Relaxed structures from a DFT study of NH2 adsorbed on hydroxylated hexagonal La2O3(0001), with 10.0 OH per nm²

They can include metastable forms and reference structures, such as a clean host or a free molecule. Learned potentials proposed many of the starting structures, and made any amorphous part.

A slab (H14La36NO60, net moment 1 μB), relaxed in r2SCAN+rVV10 with the first 45 atoms held:
111
Lattice="11.7859 0 0 -5.893 10.2069 0 0 0 29" pbc="T T F"
O 1.963 1.134 5
O 5.891 1.134 5
O 9.82 1.134 5
O -0.001 4.536 5
O 3.927 4.536 5
O 7.856 4.536 5
O -1.966 7.938 5
O 1.963 7.938 5
O 5.891 7.938 5
La -0.001 2.267 5.603
La 3.928 2.267 5.603
La 7.856 2.267 5.603
La -1.965 5.67 5.603
La 1.963 5.67 5.603
La 5.892 5.67 5.603
La -3.93 9.072 5.603
La -0.001 9.072 5.603
La 3.928 9.072 5.603
O 3.926 0 7.106
O 7.855 0 7.106
O 11.784 0 7.106
O 1.962 3.402 7.106
O 5.891 3.402 7.106
O 9.82 3.402 7.106
O -0.002 6.805 7.106
O 3.926 6.805 7.106
O 7.855 6.805 7.106
La 1.96 1.131 8.585
La 5.888 1.131 8.585
La 9.817 1.131 8.585
La -0.005 4.533 8.585
La 3.924 4.533 8.585
La 7.853 4.533 8.585
La -1.969 7.936 8.585
La 1.96 7.936 8.585
La 5.888 7.936 8.585
O -0.004 2.265 9.241
O 3.924 2.265 9.241
O 7.853 2.265 9.241
O -1.968 5.668 9.241
O 1.96 5.668 9.241
O 5.889 5.668 9.241
O -3.933 9.07 9.241
O -0.004 9.07 9.241
O 3.924 9.07 9.241
O 5.88 1.057 11.008
O 1.885 1.157 11.03
O 9.896 1.184 11.037
O 5.887 7.939 10.966
O 3.967 4.577 11.113
O 7.787 4.569 11.094
O -1.904 7.87 11.109
O 1.942 7.909 11.138
O -0.011 4.543 11.222
La 3.895 2.218 11.674
La 7.854 2.213 11.687
La 2.019 5.634 11.746
La 5.888 5.782 11.731
La -3.946 9.064 11.73
La -0.006 9.083 11.663
La 3.989 9.12 11.743
La 0.001 2.247 11.8
La -2.054 5.633 11.753
O 5.828 2.795 13.212
O -5.683 9.93 13.226
O 2.4 3.172 13.282
O -4.022 7.106 13.287
O 4.045 7.324 13.326
O 3.678 0.132 13.357
O 8.158 0.239 13.393
O 9.188 3.216 13.354
H 5.864 3.671 13.678
O 0.047 8.694 13.998
O -1.626 5.834 14.132
O 1.7 5.827 14.124
O 5.839 5.209 14.229
O -0.142 2.378 14.511
La 1.87 1.2 14.625
La 5.838 0.796 14.758
La 3.65 4.582 14.837
La 8.066 4.736 14.778
La 5.915 7.774 14.756
La 9.539 1.429 14.93
La -1.97 7.988 14.944
La 2.111 8.015 14.854
La 0.022 4.67 15.283
O 3.988 2.228 15.705
O 7.31 2.564 15.739
O -4.04 9.285 15.797
O 4.496 9.509 15.838
O 3.924 6.685 16.165
O 7.934 6.578 16.326
O 0.023 6.954 16.287
O 1.749 9.988 16.324
O -1.95 3.641 16.456
O 2.029 4.151 16.6
H 3.97 9.296 16.618
O -1.119 9.702 16.56
H 3.972 2.259 16.667
H 7.429 2.329 16.666
H -4.077 9.048 16.728
H -0.088 0.669 16.844
N 0.444 1.549 16.929
H 1.085 9.862 17.015
H -1.855 10.149 16.986
H 1.955 3.362 17.144
H 3.765 6.526 17.1
H -0.025 7.416 17.129
H -0.229 2.236 17.283
H 9.453 3.795 17.323
H 7.949 6.593 17.285

A slab (H14La36NO60, net moment 1 μB), relaxed in r2SCAN+rVV10 with the first 45 atoms held:
111
Lattice="11.7859 0 0 -5.893 10.2069 0 0 0 29" pbc="T T F"
O 1.963 1.134 5
O 5.891 1.134 5
O 9.82 1.134 5
O -0.001 4.536 5
O 3.927 4.536 5
O 7.856 4.536 5
O -1.966 7.938 5
O 1.963 7.938 5
O 5.891 7.938 5
La -0.001 2.267 5.603
La 3.928 2.267 5.603
La 7.856 2.267 5.603
La -1.965 5.67 5.603
La 1.963 5.67 5.603
La 5.892 5.67 5.603
La -3.93 9.072 5.603
La -0.001 9.072 5.603
La 3.928 9.072 5.603
O 3.926 0 7.106
O 7.855 0 7.106
O 11.784 0 7.106
O 1.962 3.402 7.106
O 5.891 3.402 7.106
O 9.82 3.402 7.106
O -0.002 6.805 7.106
O 3.926 6.805 7.106
O 7.855 6.805 7.106
La 1.96 1.131 8.585
La 5.888 1.131 8.585
La 9.817 1.131 8.585
La -0.005 4.533 8.585
La 3.924 4.533 8.585
La 7.853 4.533 8.585
La -1.969 7.936 8.585
La 1.96 7.936 8.585
La 5.888 7.936 8.585
O -0.004 2.265 9.241
O 3.924 2.265 9.241
O 7.853 2.265 9.241
O -1.968 5.668 9.241
O 1.96 5.668 9.241
O 5.889 5.668 9.241
O -3.933 9.07 9.241
O -0.004 9.07 9.241
O 3.924 9.07 9.241
O 5.877 1.049 11.02
O 1.893 1.161 11.04
O 9.89 1.18 11.042
O 5.889 7.927 10.96
O 3.98 4.573 11.096
O 7.78 4.577 11.077
O -1.922 7.879 11.119
O 1.942 7.899 11.134
O -0.003 4.566 11.253
La 3.905 2.224 11.682
La 7.851 2.222 11.677
La 5.886 5.781 11.74
La -3.964 9.076 11.746
La -0.001 9.066 11.651
La 3.988 9.109 11.742
La 0 2.254 11.789
La -2.066 5.632 11.753
La 2.05 5.635 11.768
O 5.867 2.812 13.201
O 6.012 9.868 13.237
O 2.497 3.199 13.328
O 9.171 3.261 13.332
O -4.057 7.129 13.303
O 4.061 7.273 13.306
O 3.629 0.147 13.4
O 8.146 0.227 13.382
H 5.868 3.663 13.704
O 0.02 8.666 13.981
O -1.68 5.842 14.135
O 1.719 5.821 14.147
O -0.097 2.38 14.313
O 5.849 5.198 14.322
La 5.877 0.77 14.717
La 1.926 1.303 14.696
La 5.893 7.834 14.745
La 9.651 1.413 14.827
La 8.085 4.702 14.826
La 3.671 4.594 14.941
La -2.006 8.01 14.93
La 2.094 8.017 14.876
La 0.001 4.639 15.182
O 4.115 2.184 15.68
O 7.402 2.455 15.786
O 4.394 9.497 15.799
O -4.079 9.381 15.867
O 3.811 6.734 16.205
O 0.033 6.898 16.279
O 1.819 3.536 16.41
O -1.902 3.606 16.369
O 7.93 6.618 16.363
O 1.664 9.947 16.378
O -1.116 9.655 16.547
H 7.556 1.905 16.568
H 4.133 2.303 16.634
H 3.91 9.35 16.62
H -4.107 8.988 16.744
H 6.181 3.679 16.826
N 5.522 4.456 16.983
H 0.924 9.769 16.978
H -1.84 10.139 16.954
H -0.045 7.367 17.115
H 6.1 5.266 17.23
H 3.885 6.626 17.157
H 1.994 3.43 17.347
H 9.559 3.521 17.269
H -3.622 6.631 17.296

A slab (H14La36NO60, net moment 1 μB), relaxed in r2SCAN+rVV10 with the first 45 atoms held:
111
Lattice="11.7859 0 0 -5.893 10.2069 0 0 0 29" pbc="T T F"
O 1.963 1.134 5
O 5.891 1.134 5
O 9.82 1.134 5
O -0.001 4.536 5
O 3.927 4.536 5
O 7.856 4.536 5
O -1.966 7.938 5
O 1.963 7.938 5
O 5.891 7.938 5
La -0.001 2.267 5.603
La 3.928 2.267 5.603
La 7.856 2.267 5.603
La -1.965 5.67 5.603
La 1.963 5.67 5.603
La 5.892 5.67 5.603
La -3.93 9.072 5.603
La -0.001 9.072 5.603
La 3.928 9.072 5.603
O 3.926 0 7.106
O 7.855 0 7.106
O 11.784 0 7.106
O 1.962 3.402 7.106
O 5.891 3.402 7.106
O 9.82 3.402 7.106
O -0.002 6.805 7.106
O 3.926 6.805 7.106
O 7.855 6.805 7.106
La 1.96 1.131 8.585
La 5.888 1.131 8.585
La 9.817 1.131 8.585
La -0.005 4.533 8.585
La 3.924 4.533 8.585
La 7.853 4.533 8.585
La -1.969 7.936 8.585
La 1.96 7.936 8.585
La 5.888 7.936 8.585
O -0.004 2.265 9.241
O 3.924 2.265 9.241
O 7.853 2.265 9.241
O -1.968 5.668 9.241
O 1.96 5.668 9.241
O 5.889 5.668 9.241
O -3.933 9.07 9.241
O -0.004 9.07 9.241
O 3.924 9.07 9.241
O 5.883 1.038 11.015
O 1.897 1.15 11.037
O 9.888 1.185 11.044
O 5.885 7.948 10.973
O 3.978 4.56 11.114
O 7.775 4.569 11.079
O -1.931 7.877 11.138
O 1.942 7.9 11.132
O 0.004 4.58 11.224
La 3.91 2.196 11.695
La 7.849 2.215 11.69
La 5.886 5.788 11.74
La -0.005 9.063 11.655
La 3.976 9.12 11.749
La 0.01 2.27 11.765
La -2.067 5.617 11.751
La 2.052 5.642 11.751
La -3.969 9.081 11.761
O 5.855 2.738 13.242
O 9.15 3.264 13.34
O -4.071 7.152 13.318
O 4.057 7.291 13.313
O 5.979 9.91 13.324
O 3.595 0.085 13.432
O 8.197 0.214 13.415
O 2.547 3.138 13.362
H 5.886 3.628 13.68
O 0.06 8.676 13.983
O -1.681 5.845 14.121
O 1.756 5.779 14.137
O -0.071 2.489 14.197
O 5.855 5.166 14.236
La 5.926 0.758 14.803
La 1.863 1.278 14.752
La 9.757 1.411 14.801
La 8.069 4.691 14.835
La 5.872 7.802 14.756
La 3.697 4.521 14.883
La -2.01 8.027 14.862
La 2.112 7.973 14.884
La 0.005 4.672 15.203
O 4.161 2.199 15.758
O 7.483 2.436 15.75
O -4.069 9.311 15.899
O 4.276 9.401 15.896
O 3.918 6.566 16.216
O 0.105 6.903 16.276
O 1.846 3.541 16.395
O -1.877 3.627 16.4
O 7.943 6.652 16.353
O 1.66 9.849 16.455
H 7.602 2.093 16.643
H -4.002 8.638 16.59
H 3.613 9.452 16.604
O -1.124 9.604 16.566
H 4.068 2.165 16.715
N -0.066 1.036 16.882
H -0.062 7.48 17.028
H -1.895 10 16.981
H 0.919 9.672 17.052
H 0.21 0.122 17.243
H 3.901 6.778 17.153
H 1.924 3.405 17.342
H 9.552 3.565 17.29
H 8.038 6.473 17.293
H -0.535 1.538 17.641

A slab (H14La36NO60, net moment 1 μB), relaxed in r2SCAN+rVV10 with the first 45 atoms held:
111
Lattice="11.7859 0 0 -5.893 10.2069 0 0 0 29" pbc="T T F"
O 1.963 1.134 5
O 5.891 1.134 5
O 9.82 1.134 5
O -0.001 4.536 5
O 3.927 4.536 5
O 7.856 4.536 5
O -1.966 7.938 5
O 1.963 7.938 5
O 5.891 7.938 5
La -0.001 2.267 5.603
La 3.928 2.267 5.603
La 7.856 2.267 5.603
La -1.965 5.67 5.603
La 1.963 5.67 5.603
La 5.892 5.67 5.603
La -3.93 9.072 5.603
La -0.001 9.072 5.603
La 3.928 9.072 5.603
O 3.926 0 7.106
O 7.855 0 7.106
O 11.784 0 7.106
O 1.962 3.402 7.106
O 5.891 3.402 7.106
O 9.82 3.402 7.106
O -0.002 6.805 7.106
O 3.926 6.805 7.106
O 7.855 6.805 7.106
La 1.96 1.131 8.585
La 5.888 1.131 8.585
La 9.817 1.131 8.585
La -0.005 4.533 8.585
La 3.924 4.533 8.585
La 7.853 4.533 8.585
La -1.969 7.936 8.585
La 1.96 7.936 8.585
La 5.888 7.936 8.585
O -0.004 2.265 9.241
O 3.924 2.265 9.241
O 7.853 2.265 9.241
O -1.968 5.668 9.241
O 1.96 5.668 9.241
O 5.889 5.668 9.241
O -3.933 9.07 9.241
O -0.004 9.07 9.241
O 3.924 9.07 9.241
O 1.89 1.15 11.04
O 5.883 1.054 11.012
O 9.895 1.193 11.045
O 5.881 7.935 10.97
O 3.968 4.573 11.11
O 7.777 4.572 11.078
O -1.911 7.872 11.123
O 1.943 7.906 11.131
O -0.001 4.553 11.244
La 3.9 2.212 11.683
La 7.853 2.223 11.691
La -2.062 5.624 11.749
La 2.033 5.638 11.75
La 5.889 5.777 11.732
La -3.955 9.065 11.745
La -0.003 9.079 11.651
La 3.983 9.129 11.739
La 0.009 2.249 11.81
O 5.835 2.785 13.217
O 2.466 3.155 13.32
O -4.047 7.104 13.303
O 4.023 7.36 13.345
O 6.071 9.878 13.255
O 3.652 0.114 13.401
O 8.171 0.26 13.4
O 9.152 3.273 13.361
H 5.86 3.663 13.681
O 0.072 8.688 13.979
O 1.733 5.793 14.137
O -1.642 5.855 14.112
O 5.816 5.203 14.238
O -0.121 2.366 14.371
La 1.884 1.235 14.691
La 5.879 7.822 14.734
La 5.883 0.793 14.77
La 8.049 4.762 14.801
La 9.591 1.444 14.899
La 3.655 4.545 14.894
La -1.95 8.01 14.896
La 2.103 7.986 14.87
La 0 4.63 15.206
O 4.071 2.2 15.727
O 7.336 2.558 15.739
O -4.019 9.285 15.856
O 4.569 9.589 15.948
O 3.917 6.681 16.185
O 0.062 6.922 16.256
O 1.786 9.962 16.339
O -1.953 3.656 16.401
O -3.831 6.677 16.371
O 1.918 3.816 16.478
H -4.009 8.623 16.563
H 3.922 9.419 16.645
O -1.078 9.663 16.554
H 3.969 2.218 16.683
H 7.475 2.343 16.667
H 1.123 9.841 17.032
H -1.85 10.076 16.953
H 0.129 0.38 17.076
H 1.762 3.132 17.137
H 3.867 6.686 17.145
H -0.037 7.408 17.08
N 0.976 0.926 17.299
H 9.641 3.647 17.342
H 8.041 6.448 17.301
H 1.338 0.505 18.158

A slab (H14La36NO60, net moment 1 μB), relaxed in r2SCAN+rVV10 with the first 45 atoms held:
111
Lattice="11.7859 0 0 -5.893 10.2069 0 0 0 29" pbc="T T F"
O 1.963 1.134 5
O 5.891 1.134 5
O 9.82 1.134 5
O -0.001 4.536 5
O 3.927 4.536 5
O 7.856 4.536 5
O -1.966 7.938 5
O 1.963 7.938 5
O 5.891 7.938 5
La -0.001 2.267 5.603
La 3.928 2.267 5.603
La 7.856 2.267 5.603
La -1.965 5.67 5.603
La 1.963 5.67 5.603
La 5.892 5.67 5.603
La -3.93 9.072 5.603
La -0.001 9.072 5.603
La 3.928 9.072 5.603
O 3.926 0 7.106
O 7.855 0 7.106
O 11.784 0 7.106
O 1.962 3.402 7.106
O 5.891 3.402 7.106
O 9.82 3.402 7.106
O -0.002 6.805 7.106
O 3.926 6.805 7.106
O 7.855 6.805 7.106
La 1.96 1.131 8.585
La 5.888 1.131 8.585
La 9.817 1.131 8.585
La -0.005 4.533 8.585
La 3.924 4.533 8.585
La 7.853 4.533 8.585
La -1.969 7.936 8.585
La 1.96 7.936 8.585
La 5.888 7.936 8.585
O -0.004 2.265 9.241
O 3.924 2.265 9.241
O 7.853 2.265 9.241
O -1.968 5.668 9.241
O 1.96 5.668 9.241
O 5.889 5.668 9.241
O -3.933 9.07 9.241
O -0.004 9.07 9.241
O 3.924 9.07 9.241
O 5.879 1.041 11.009
O 1.894 1.165 11.04
O 9.891 1.179 11.047
O 5.882 7.948 10.959
O 3.974 4.567 11.106
O 7.778 4.568 11.081
O -1.911 7.875 11.117
O 1.945 7.903 11.141
O -0.005 4.564 11.257
La 3.91 2.213 11.675
La 7.849 2.217 11.682
La 5.89 5.794 11.737
La -3.957 9.073 11.742
La -0.003 9.067 11.664
La 3.991 9.114 11.743
La -0.001 2.255 11.796
La -2.075 5.633 11.759
La 2.043 5.635 11.752
O 5.852 2.744 13.222
O 2.489 3.175 13.323
O 9.17 3.247 13.339
O -4.052 7.124 13.258
O 4.05 7.306 13.32
O -5.711 9.893 13.264
O 3.637 0.113 13.416
O 8.139 0.229 13.405
H 5.865 3.633 13.665
O 0.035 8.649 14.006
O -1.68 5.849 14.146
O 1.741 5.792 14.148
O 5.822 5.166 14.205
O -0.108 2.389 14.338
La 1.9 1.267 14.673
La 5.9 0.757 14.761
La 8.037 4.706 14.819
La 5.921 7.816 14.767
La 9.63 1.428 14.861
La 3.678 4.552 14.872
La -2.016 8.001 14.932
La 2.136 7.996 14.852
La -0.007 4.639 15.191
O 4.134 2.2 15.718
O 7.395 2.48 15.741
O 4.354 9.449 15.775
O -4.065 9.396 15.916
O 3.892 6.606 16.216
O 7.784 6.596 16.236
O 0.001 6.875 16.332
O 1.851 3.549 16.417
O -1.911 3.61 16.392
O 1.684 9.873 16.399
H 3.855 9.377 16.598
O -1.116 9.659 16.614
H 7.507 2.227 16.664
H 3.966 2.253 16.663
H -3.954 9.053 16.811
H -1.89 10.143 16.917
H 0.106 7.515 17.042
H 0.968 9.778 17.041
H -3.798 6.937 17.115
H 3.921 6.713 17.17
H 9.585 3.629 17.307
H 1.878 3.488 17.375
H -1.637 7.279 18.041
N -2.37 7.978 18.21
H -1.925 8.647 18.842
